Relaxed crystal structures

Cd2TeS (P3m1), relaxed in HSE06+D3:
{"group": "P3m1", "cell": {"a": 4.323, "c": 7.116}, "sites": [["Cd", "1a", 0, 0, 0], ["Cd", "1b", "1/3", "2/3", 0.447], ["Te", "1a", 0, 0, 0.6072], ["S", "1b", "1/3", "2/3", 0.0949]]}

Ag2CdSiTe3S (P1), relaxed in HSE06+D3:
{"group": "P1", "cell": {"a": 6.207, "b": 6.126, "c": 7.308, "alpha": 64.51, "beta": 64.89, "gamma": 90.71}, "sites": [["Ag", "1a", 0, 0, 0], ["Ag", "1a", 0.8253, 0.2452, 0.4535], ["Cd", "1a", 0.265, 0.7932, 0.4696], ["Si", "1a", 0.4903, 0.4833, -0.0058], ["S", "1a", 0.1892, 0.1674, 0.1933], ["Te", "1a", 0.6074, 0.5862, 0.241], ["Te", "1a", 0.4056, 0.8687, 0.7532], ["Te", "1a", 0.86, 0.3934, 0.7465]]}
